Relaxed structures: Ba2MgMoO6

In Ba2MgMoO6, a fraction x of the Ba atoms was replaced by Sr. Every composition used one cell of 10 atoms with 2 of these sites, and the atoms and the lattice relaxed.

Ba2MgMoO6 (Fm-3m), relaxed in r2SCAN+D3(BJ) (our DFT code):
{"group": "Fm-3m", "cell": {"a": 8.069}, "sites": [["Ba", "8c", 0.25, 0.25, 0.25], ["Mg", "4a", 0, 0, 0], ["Mo", "4b", 0, 0, 0.5], ["O", "24e", 0, 0, 0.2614]]}

Ba2MgMoO6 (Fm-3m), relaxed in MS0 (VASP):
{"group": "Fm-3m", "cell": {"a": 8.104}, "sites": [["Ba", "8c", 0.25, 0.25, 0.25], ["Mg", "4a", 0, 0, 0], ["Mo", "4b", 0, 0, 0.5], ["O", "24e", 0, 0, 0.2615]]}

Sr2MgMoO6 (Fm-3m), unstable to distortion according to a learned potential, relaxed in r2SCAN (our DFT code):
{"group": "Fm-3m", "cell": {"a": 7.897}, "sites": [["Mg", "4a", 0, 0, 0], ["Mo", "4b", 0, 0, 0.5], ["O", "24e", 0, 0, 0.2582], ["Sr", "8c", 0.25, 0.25, 0.25]]}

Sr2MgMoO6 (Fm-3m), unstable to distortion according to a learned potential, relaxed in PBEsol (our DFT code):
{"group": "Fm-3m", "cell": {"a": 7.871}, "sites": [["Mg", "4a", 0, 0, 0], ["Mo", "4b", 0, 0, 0.5], ["O", "24e", 0, 0, 0.2578], ["Sr", "8c", 0.25, 0.25, 0.25]]}

Sr2MgMoO6 (Fm-3m), unstable to distortion according to a learned potential, relaxed in r2SCAN+D3(BJ) (our DFT code):
{"group": "Fm-3m", "cell": {"a": 7.868}, "sites": [["Mg", "4a", 0, 0, 0], ["Mo", "4b", 0, 0, 0.5], ["O", "24e", 0, 0, 0.2577], ["Sr", "8c", 0.25, 0.25, 0.25]]}
